Relaxed structures from a DFT study of an ordered monolayer of the amine C12H27N (R-NH2 → RNH2*, R = dodecyl) on bare Ru(0001)

They can include metastable forms, forms that only their symmetry keeps from distorting, and reference structures, such as a clean host or a free molecule. Many lattices were held, and may come from another functional. Learned potentials proposed many of the starting structures, and made any amorphous part.

A slab (12 C, 27 H, 1 N and 12 Ru atoms), relaxed in rev-vdW-DF2 with the first 6 atoms held:
52
Lattice="-4.0455 -2.3357 0 0 -4.6713 0 0 0 42" pbc="T T F"
Ru -2.697 -3.114 1
Ru 0 -3.114 1
Ru -1.349 -0.779 1
Ru -1.349 -3.893 3.126
Ru -2.697 -1.557 3.126
Ru 0 -1.557 3.126
Ru -2.697 -3.118 5.261
Ru -0.002 -3.115 5.262
Ru -1.345 -0.779 5.262
Ru -4.035 -3.89 7.312
Ru -1.344 -3.89 7.312
Ru -2.704 -1.563 7.403
N -2.478 -1.438 9.607
H -2.367 -5.088 9.706
H -1.539 -1.855 9.7
H -0.346 -3.855 10.45
H -3.513 -3.055 10.435
C -3.396 -1.971 10.626
C -2.891 -1.696 12.041
H -2.758 -5.274 12.167
H -1.878 -2.135 12.15
H -3.922 -3.319 13.044
H -0.756 -4.12 13.066
C -3.789 -2.225 13.157
C -3.215 -1.916 14.54
H -3.076 -5.492 14.635
H -2.198 -2.351 14.613
H -0.145 -1.177 15.637
H -1.03 -4.317 15.653
C -0.012 -0.08 15.713
H -3.291 -5.639 17.122
H -2.409 -2.496 17.109
C -3.429 -2.066 17.061
H -1.205 -4.442 18.235
H -0.318 -1.3 18.229
C -0.185 -0.201 18.274
H -3.428 -5.727 19.629
H -2.546 -2.585 19.63
C -3.567 -2.155 19.597
H -1.318 -4.504 20.808
H -0.436 -1.364 20.809
C -0.298 -0.265 20.835
C -3.657 -2.206 22.143
H -3.516 -5.779 22.165
H -2.638 -2.64 22.165
H -1.393 -4.546 23.368
H -0.517 -1.406 23.366
C -0.375 -0.309 23.392
C -3.719 -2.245 24.689
H -3.592 -5.823 24.751
H -2.714 -2.697 24.752
H -0.241 -0.231 25.576

A slab (12 C, 27 H, 1 N and 12 Ru atoms), relaxed in rev-vdW-DF2 with the first 6 atoms held:
52
Lattice="-4.0455 -2.3357 0 0 -4.6713 0 0 0 42" pbc="T T F"
Ru -2.697 -3.114 1
Ru 0 -3.114 1
Ru -1.349 -0.779 1
Ru -1.349 -3.893 3.126
Ru -2.697 -1.557 3.126
Ru 0 -1.557 3.126
Ru -4.043 -5.453 5.266
Ru -1.349 -5.447 5.262
Ru -2.692 -3.115 5.262
Ru -1.341 -3.889 7.311
Ru -2.699 -1.57 7.312
Ru -0.003 -1.553 7.412
H -3.983 -5.07 9.709
N -0.01 -1.708 9.655
H -2.056 -1.445 9.808
H -3.164 -3.636 9.958
H -1.093 -4.777 10.439
C -1.161 -1.21 10.423
H -1.38 -2.898 11.748
C -1.336 -1.792 11.823
H -2.335 -1.479 12.186
H -3.338 -4.091 12.582
C -0.299 -1.398 12.873
H -0.231 -0.293 12.92
H -0.73 -3.049 14.204
C -0.671 -1.943 14.252
H -1.697 -1.604 14.496
H -2.764 -4.265 15.208
C -3.784 -3.872 15.391
H -3.684 -2.768 15.411
H -0.335 -3.129 16.73
C -0.251 -2.023 16.746
H -1.285 -1.65 16.889
H -2.421 -4.339 17.842
C -3.448 -3.935 17.944
H -3.34 -2.831 17.947
H -0.109 -3.156 19.272
C -0.008 -2.052 19.273
H -1.042 -1.659 19.349
H -2.231 -4.359 20.448
C -3.261 -3.952 20.505
H -3.149 -2.849 20.499
H -4.011 -5.493 21.827
C -3.913 -4.389 21.817
H -0.904 -1.662 21.857
H -2.118 -4.326 23.023
H -3.059 -2.833 23.05
C -3.153 -3.936 23.064
H -3.882 -5.48 24.425
C -3.822 -4.38 24.364
H -0.807 -1.654 24.433
H -3.27 -4.026 25.248

A slab (12 C, 27 H, 1 N and 12 Ru atoms), relaxed in rev-vdW-DF2 with the first 6 atoms held:
52
Lattice="-4.0455 -2.3357 0 0 -4.6713 0 0 0 42" pbc="T T F"
Ru -2.697 -3.114 1
Ru 0 -3.114 1
Ru -1.349 -0.779 1
Ru -1.349 -3.893 3.126
Ru -2.697 -1.557 3.126
Ru 0 -1.557 3.126
Ru -2.696 -3.118 5.262
Ru -0.002 -3.114 5.263
Ru -1.345 -0.779 5.262
Ru -4.035 -3.894 7.313
Ru -1.346 -3.893 7.312
Ru -2.703 -1.561 7.407
N -2.512 -1.524 9.626
H -1.578 -1.956 9.698
H -2.411 -5.189 9.809
H -3.709 -3.157 10.086
H -0.365 -3.921 10.487
C -3.472 -2.17 10.533
H -2.031 -2.928 11.943
C -2.965 -2.333 11.965
H -1.991 -5.08 12.158
H -3.697 -2.94 12.529
C -2.704 -5.708 12.724
H -3.644 -5.126 12.788
H -1.23 -1.894 14.046
C -2.152 -1.288 14.127
H -1.131 -4.069 14.37
H -2.868 -1.912 14.694
C -1.844 -4.701 14.931
H -2.765 -4.099 15.039
H -0.355 -0.952 16.198
C -1.274 -5.015 16.313
H -0.227 -3.149 16.631
H -1.988 -5.657 16.863
C -0.955 -3.789 17.162
H -1.87 -3.178 17.276
H -3.534 -2.417 18.425
C -0.411 -4.153 18.543
H -3.417 -4.634 18.955
H -1.134 -4.816 19.054
C -0.118 -2.955 19.441
H -1.035 -2.344 19.544
H -2.735 -1.61 20.731
C -3.666 -5.69 20.831
H -0.357 -4.033 21.299
H -2.657 -3.84 21.308
C -3.412 -4.507 21.762
H -0.291 -1.571 21.84
H -2.026 -5.515 23.119
C -2.959 -4.928 23.161
H -3.722 -5.557 23.65
H -2.777 -4.055 23.808

A slab (24 C, 54 H, 2 N and 28 Ru atoms), relaxed in rev-vdW-DF2 with the first 14 atoms held:
108
Lattice="-9.4395 2.3357 0 0 -4.6713 0 0 0 42" pbc="T T F"
Ru -5.394 -3.114 1
Ru -2.697 -3.114 1
Ru 0 -3.114 1
Ru -6.742 -0.779 1
Ru -4.045 -0.779 1
Ru -1.349 -0.779 1
Ru -8.091 1.557 1
Ru -1.349 -3.893 3.126
Ru -8.091 -1.557 3.126
Ru -5.394 -1.557 3.126
Ru -2.697 -1.557 3.126
Ru 0 -1.557 3.126
Ru -6.742 0.779 3.126
Ru -4.045 0.779 3.126
Ru -5.392 -3.116 5.251
Ru -2.693 -3.122 5.26
Ru -0.001 -3.112 5.264
Ru -6.741 -0.778 5.269
Ru -4.042 -0.782 5.272
Ru -1.345 -0.781 5.271
Ru -8.091 1.553 5.258
Ru -1.337 -3.891 7.319
Ru -5.39 -1.563 7.319
Ru -0.005 -1.569 7.319
Ru -6.715 0.763 7.321
Ru -4.072 0.783 7.323
Ru -8.086 -1.557 7.397
Ru -2.701 -1.577 7.411
N -7.95 -1.825 9.587
N -2.736 -1.261 9.632
H -1.97 -0.573 9.636
H -7.038 -2.301 9.673
H -8.68 2.136 9.73
H -3.611 -0.735 9.769
H -1.997 -3.128 10.249
H -7.25 -0.016 10.338
H -9.017 -0.21 10.356
H -4.466 -3.258 10.529
C -8.063 -0.73 10.564
C -2.546 -2.276 10.693
C -3.865 -2.735 11.301
H -1.909 -1.853 11.496
H -4.452 -1.843 11.6
H -9.158 1.636 11.778
C -7.989 -1.216 12.012
H -7.022 -1.736 12.167
H -3.106 0.127 12.223
H -0.659 -3.965 12.288
C -9.13 -2.144 12.433
C -3.637 -3.621 12.527
H -5.604 0.148 12.584
H -7.973 -0.335 12.68
H -2.955 -3.099 13.229
C -4.916 0.675 13.273
H -5.443 -3.073 13.584
H -0.705 -2.093 13.686
C -9.003 2.07 13.886
H -8.025 1.567 14.025
H -4.135 -1.125 14.187
H -1.659 -0.703 14.214
C -0.679 -1.202 14.343
H -8.98 -1.713 14.547
C -4.646 -0.194 14.504
H -6.62 -1.069 14.64
H -3.93 0.331 15.167
C -5.899 -0.555 15.301
H -1.676 -3.471 15.627
H -6.402 0.374 15.636
C -0.524 -1.647 15.797
H -8.985 0.183 15.923
H -2.616 -2.068 16.147
H -5.097 -2.363 16.178
C -1.639 -2.573 16.275
H -0.487 -0.754 16.45
C -5.61 -1.44 16.515
H -7.578 -2.333 16.634
H -4.895 -0.924 17.184
C -6.863 -1.819 17.305
H -7.375 -0.898 17.646
H -2.641 -0.151 17.587
C -1.479 -3.004 17.733
H -0.506 -3.518 17.862
H -3.576 -3.404 18.072
C -2.605 -3.914 18.221
H -6.06 1.039 18.173
H -1.433 -2.104 18.376
C -6.572 -2.711 18.513
H -8.528 1.041 18.65
H -5.856 -2.196 19.183
C -7.821 1.582 19.309
H -3.648 -1.455 19.545
H -8.346 -2.168 19.628
C -2.47 0.348 19.688
H -1.507 -0.178 19.84
H -4.575 -0.017 19.985
C -3.618 -0.54 20.166
H -7.002 -0.2 20.221
H -2.423 -3.415 20.319
C -7.521 0.723 20.539
H -0.056 -2.529 20.702
H -6.81 1.262 21.194
C -8.777 0.359 21.331
C -3.517 -0.921 21.643
H -9.288 1.265 21.7
H -2.578 -1.46 21.853
H -4.352 -1.57 21.952
H -8.542 -0.27 22.203
H -3.534 -0.025 22.284

A slab (24 C, 54 H, 2 N and 28 Ru atoms), relaxed in rev-vdW-DF2 with the first 14 atoms held:
108
Lattice="-9.4395 2.3357 0 0 -4.6713 0 0 0 42" pbc="T T F"
Ru -5.394 -3.114 1
Ru -2.697 -3.114 1
Ru 0 -3.114 1
Ru -6.742 -0.779 1
Ru -4.045 -0.779 1
Ru -1.349 -0.779 1
Ru -8.091 1.557 1
Ru -1.349 -3.893 3.126
Ru -8.091 -1.557 3.126
Ru -5.394 -1.557 3.126
Ru -2.697 -1.557 3.126
Ru 0 -1.557 3.126
Ru -6.742 0.779 3.126
Ru -4.045 0.779 3.126
Ru -2.692 -3.118 5.25
Ru -5.394 -3.123 5.26
Ru -9.437 -0.784 5.262
Ru -6.746 -0.78 5.268
Ru -4.046 -0.783 5.272
Ru -1.347 -0.778 5.27
Ru -8.085 1.557 5.265
Ru -1.372 -3.902 7.325
Ru -8.084 -1.566 7.321
Ru -2.695 -1.558 7.316
Ru -6.747 0.772 7.321
Ru -4.021 0.774 7.319
Ru -5.388 -1.579 7.405
Ru -0.004 -1.551 7.402
N -0.132 -1.709 9.621
N -5.32 -1.417 9.625
H -4.949 -0.457 9.674
H -9.121 -0.293 9.718
H -1.138 -1.846 9.783
H -3.795 -2.853 9.862
H -6.306 -1.372 9.903
H -8.275 -2.436 9.99
C -4.534 -2.323 10.498
C -8.981 1.603 10.566
H -5.218 -3.087 10.909
H -0.346 -0.071 10.937
H -3.177 -0.786 11.126
H -7.461 0.264 11.245
C -3.811 -1.562 11.604
C -8.246 0.903 11.702
H -2.209 -2.998 11.861
H -6.963 -2.083 12.181
H -4.545 -1.018 12.231
H -8.935 0.214 12.229
C -2.944 -2.455 12.491
C -7.587 1.842 12.712
H -3.572 -3.235 12.963
H -1.56 -0.905 13.096
H -8.362 -2.248 13.249
H -5.957 0.501 13.151
C -2.211 -1.664 13.574
C -6.723 1.074 13.712
H -0.637 -3.109 13.939
H -2.952 -1.09 14.166
H -7.347 0.314 14.223
H -5.407 -1.963 14.256
C -1.379 -2.527 14.522
C -6.027 -2.731 14.758
H -2.033 -3.276 15.008
H -0.011 -0.953 15.105
H -4.403 0.56 15.121
H -6.785 -2.172 15.341
C -0.657 -1.709 15.592
C -5.157 1.121 15.71
H -8.505 -0.79 15.97
H -1.404 -1.132 16.174
H -5.781 0.351 16.205
H -3.815 -1.949 16.284
C -9.256 -0.217 16.549
C -4.446 -2.716 16.774
H -0.46 -3.311 17.037
H -2.835 0.556 17.138
H -7.912 1.378 17.129
H -5.2 -2.155 17.361
C -8.545 0.612 17.618
C -3.592 -3.555 17.723
H -6.926 -0.774 17.984
H -4.227 0.349 18.205
H -9.299 1.176 18.202
H -2.252 -1.961 18.318
C -7.689 -0.222 18.569
C -2.89 -2.728 18.799
H -8.318 -0.998 19.047
H -1.279 -4.123 19.183
H -6.384 1.398 19.169
H -3.648 -2.165 19.378
C -6.994 0.608 19.648
C -2.044 -3.564 19.759
H -5.349 -0.752 19.978
H -2.68 0.339 20.238
H -7.758 1.14 20.249
H -0.722 -1.961 20.354
C -6.11 -0.221 20.581
C -1.354 -2.729 20.838
H -6.721 -1.009 21.057
H -4.794 -3.266 21.207
H -9.169 -1.79 21.25
H -2.121 -2.172 21.409
C -5.422 0.618 21.657
C -0.507 -3.566 21.796
H -1.127 -4.302 22.334
H -4.777 0.001 22.303
H -6.163 1.117 22.303
H -0.003 -2.938 22.547

A slab (24 C, 54 H, 2 N and 28 Ru atoms), relaxed in rev-vdW-DF2 with the first 14 atoms held:
108
Lattice="-9.4395 2.3357 0 0 -4.6713 0 0 0 42" pbc="T T F"
Ru -5.394 -3.114 1
Ru -2.697 -3.114 1
Ru 0 -3.114 1
Ru -6.742 -0.779 1
Ru -4.045 -0.779 1
Ru -1.349 -0.779 1
Ru -8.091 1.557 1
Ru -1.349 -3.893 3.126
Ru -8.091 -1.557 3.126
Ru -5.394 -1.557 3.126
Ru -2.697 -1.557 3.126
Ru 0 -1.557 3.126
Ru -6.742 0.779 3.126
Ru -4.045 0.779 3.126
Ru -5.392 -3.115 5.253
Ru -2.693 -3.121 5.26
Ru -0.003 -3.115 5.267
Ru -6.739 -0.78 5.27
Ru -4.042 -0.78 5.275
Ru -1.345 -0.78 5.267
Ru -8.09 1.548 5.255
Ru -1.337 -3.89 7.321
Ru -5.393 -1.557 7.324
Ru -0.01 -1.553 7.318
Ru -6.713 0.784 7.321
Ru -4.07 0.786 7.323
Ru -8.087 -1.571 7.388
Ru -2.696 -1.572 7.413
N -8.056 -1.36 9.582
N -2.815 -1.382 9.635
H -7.21 -0.785 9.703
H -8.876 -0.75 9.711
H -3.611 -0.729 9.698
H -1.96 -0.852 9.845
H -3.873 -3.087 10.173
H -8.906 1.516 10.219
H -7.141 1.62 10.389
H -2.126 -3.171 10.477
C -8.081 -2.486 10.53
C -3.012 -2.513 10.563
H -6.991 -0.262 11.833
C -3.263 -2.076 12.01
C -8.251 -2.028 11.977
H -4.066 -1.312 12.004
H -9.209 -1.477 12.065
H -1.551 -0.742 12.123
H -6.163 -1.707 12.423
C -7.114 -1.145 12.489
H -3.665 -2.938 12.577
H -8.347 1.755 12.628
C -2.041 -1.517 12.744
H -1.293 -2.324 12.874
H -6.126 1.118 13.78
C -7.337 -0.671 13.922
H -3.05 -0.034 13.947
H -8.307 -0.139 13.981
C -2.39 -0.91 14.106
H -0.522 -4.508 14.308
H -5.265 -0.293 14.404
C -6.232 0.241 14.449
H -7.435 -1.549 14.589
H -2.989 -1.636 14.691
C -1.177 -0.475 14.93
H -0.573 -1.365 15.195
H -5.277 -2.167 15.791
H -2.111 -3.469 15.918
C -6.487 0.709 15.88
H -7.46 1.238 15.923
C -1.547 0.292 16.201
C -5.391 -3.058 16.44
H -9.062 -1.08 16.413
H -4.421 1.082 16.398
H -6.598 -0.175 16.536
H -2.24 -0.316 16.816
C -0.338 -3.975 17.046
H -9.242 2.123 17.381
H -4.453 -0.819 17.828
C -5.663 -2.613 17.877
H -1.231 -2.21 17.919
H -6.633 -2.081 17.918
C -0.704 -3.122 18.261
H -3.598 -2.255 18.403
C -4.567 -1.723 18.459
H -8.209 0.159 18.473
H -5.784 1.163 18.517
H -1.429 -3.671 18.893
C -8.937 -0.381 19.109
H -8.416 -1.291 19.464
C -4.831 -1.304 19.906
H -3.613 0.48 19.885
H -0.39 -0.935 19.951
H -5.793 -0.76 19.962
C -9.303 0.494 20.308
H -2.759 -0.972 20.413
H -4.957 -2.208 20.531
C -3.721 -0.435 20.498
H -7.382 1.461 20.511
H -0.591 -2.38 20.948
C -8.098 0.911 21.152
H -7.564 0.006 21.497
H -9.022 -1.994 22.04
C -3.97 -0.055 21.957
H -4.918 0.496 22.071
H -3.163 0.581 22.356
C -8.48 1.771 22.356
H -4.032 -0.954 22.594
H -7.594 -2.58 22.926
H -9.138 1.216 23.045

A slab (12 C, 27 H, 1 N and 16 Ru atoms), relaxed in rev-vdW-DF2 with the first 8 atoms held:
56
Lattice="-5.394 0 0 0 -4.6713 0 0 0 42" pbc="T T F"
Ru -2.697 -3.114 1
Ru 0 -3.114 1
Ru -4.045 -0.779 1
Ru -1.349 -0.779 1
Ru -4.045 -3.893 3.126
Ru -1.349 -3.893 3.126
Ru -2.697 -1.557 3.126
Ru 0 -1.557 3.126
Ru -4.047 -0.79 5.249
Ru -1.348 -0.784 5.249
Ru -2.698 -3.119 5.265
Ru 0 -3.12 5.27
Ru -1.357 -3.897 7.321
Ru -2.669 -1.557 7.32
Ru -0.031 -1.552 7.318
Ru -4.047 -3.916 7.396
N -4.203 -3.671 9.611
H -5.096 -3.154 9.606
H -3.459 -2.992 9.818
H -2.369 -1.066 10.125
H -4.852 -0.891 10.224
C -4.229 -0.071 10.629
C -2.834 -0.558 10.997
H -2.185 -4.352 11.197
H -4.734 -4.37 11.543
H -0.984 -2.488 11.857
H -3.504 -2.34 12.045
C -2.857 -1.461 12.231
C -1.475 -1.931 12.682
H -0.833 -1.049 12.872
H -3.339 -0.917 13.068
H -5.008 -3.779 13.662
H -2.143 -3.701 13.737
C -1.528 -2.802 13.938
C -0.156 -3.229 14.458
H -4.939 -2.329 14.668
H -2.063 -2.249 14.736
H -3.716 -0.418 15.432
H -0.844 -0.325 15.503
C -0.228 -4.1 15.712
C -4.25 -4.536 16.23
H -3.634 -3.639 16.436
H -0.763 -3.548 16.51
H -2.426 -1.742 17.215
H -4.944 -1.625 17.282
C -4.323 -0.731 17.486
C -2.953 -1.17 18.005
H -2.329 -0.275 18.193
H -4.854 -0.175 18.284
H -1.096 -3.009 19.026
H -3.641 -2.91 19.09
C -3.022 -2.013 19.279
C -1.644 -2.433 19.791
H -1.029 -1.552 20.04
H -3.551 -1.44 20.064
H -1.717 -3.059 20.694

A slab (12 C, 27 H, 1 N and 16 Ru atoms), relaxed in rev-vdW-DF2 with the first 8 atoms held:
56
Lattice="2.697 4.6713 0 -2.697 4.6713 0 0 0 42" pbc="T T F"
Ru 0 1.557 1
Ru -1.348 3.893 1
Ru 1.348 3.893 1
Ru 0 6.228 1
Ru 0 3.114 3.126
Ru -1.349 5.45 3.126
Ru 1.348 5.45 3.126
Ru 0 7.786 3.126
Ru 1.351 3.891 5.241
Ru -0.002 1.558 5.274
Ru -1.346 3.89 5.272
Ru 0.001 6.23 5.27
Ru 0.002 3.124 7.318
Ru 1.346 5.443 7.315
Ru -0.004 7.789 7.317
Ru -1.343 5.448 7.398
N -1.506 5.521 9.627
H 0.6 1.684 9.714
H -2.102 4.71 9.842
H 0.516 5.994 9.929
H 0.014 3.508 10.258
C -0.326 5.595 10.528
C 0.021 4.228 11.102
H -0.528 6.311 11.348
H 1.062 4.251 11.478
H -1.959 3.716 11.847
H -0.566 1.637 12.013
C -0.915 3.766 12.22
C -0.535 2.406 12.81
H -0.921 4.524 13.028
H 0.517 2.442 13.158
H 0.211 6.62 13.629
H 1.591 4.517 13.794
C 1.265 6.652 13.972
C 1.641 5.299 14.577
H -1.399 2.756 14.762
H 0.003 0.656 14.905
H -0.301 4.873 15.434
H 1.068 2.758 15.589
C 0.759 4.896 15.759
C 1.132 3.544 16.367
H 0.815 5.679 16.541
H -0.503 8.238 16.684
H -0.802 3.122 17.242
H 0.571 1.014 17.411
C 0.259 3.153 17.56
C 0.641 1.809 18.18
H 0.318 3.943 18.332
H -0.992 6.508 18.488
H 1.415 6.062 19.075
H 0.109 8.613 19.258
C -0.22 1.424 19.385
C -2.517 4.755 19.999
H -0.153 2.222 20.148
H -1.474 4.78 20.358
H 2.235 4.488 20.853

A slab (12 C, 27 H, 1 N and 16 Ru atoms), relaxed in rev-vdW-DF2 with the first 8 atoms held:
56
Lattice="-5.394 0 0 0 -4.6713 0 0 0 42" pbc="T T F"
Ru -2.697 -3.114 1
Ru 0 -3.114 1
Ru -4.045 -0.779 1
Ru -1.349 -0.779 1
Ru -4.045 -3.893 3.126
Ru -1.349 -3.893 3.126
Ru -2.697 -1.557 3.126
Ru 0 -1.557 3.126
Ru -5.391 -3.121 5.252
Ru -2.696 -3.123 5.254
Ru -4.043 -0.781 5.262
Ru -1.35 -0.78 5.262
Ru -4.073 -3.909 7.321
Ru -1.319 -3.904 7.322
Ru -0.005 -1.569 7.316
Ru -2.696 -1.558 7.391
H -3.73 -2.317 9.605
N -2.837 -1.799 9.602
H -2.091 -2.474 9.81
H -1.001 -4.402 10.104
H -3.483 -4.573 10.204
C -2.862 -0.721 10.613
C -1.466 -0.236 10.978
H -0.818 -1.113 11.181
H -3.367 -1.09 11.529
H -5.003 -2.98 11.827
H -2.131 -3.119 12.02
C -1.486 -4 12.208
C -0.101 -3.531 12.655
H -4.857 -4.415 12.848
H -1.968 -4.538 13.049
H -3.622 -1.691 13.629
H -0.756 -1.754 13.707
C -0.148 -2.657 13.908
C -4.165 -2.239 14.425
H -3.559 -3.143 14.631
H -0.684 -3.204 14.709
H -2.325 -0.377 15.397
H -4.845 -0.473 15.478
C -4.228 -1.371 15.681
C -2.854 -0.939 16.193
H -2.235 -1.836 16.387
H -4.76 -1.924 16.48
H -1.026 -3.74 17.186
H -3.542 -3.859 17.264
C -2.92 -0.083 17.457
C -1.548 -4.321 17.973
H -0.922 -0.545 18.15
H -3.447 -0.647 18.252
H -5.088 -2.48 18.999
H -2.237 -2.592 19.076
C -1.613 -3.488 19.255
C -0.234 -3.067 19.762
H -2.135 -4.069 20.038
H -5.007 -3.946 19.999
H -0.305 -2.449 20.671
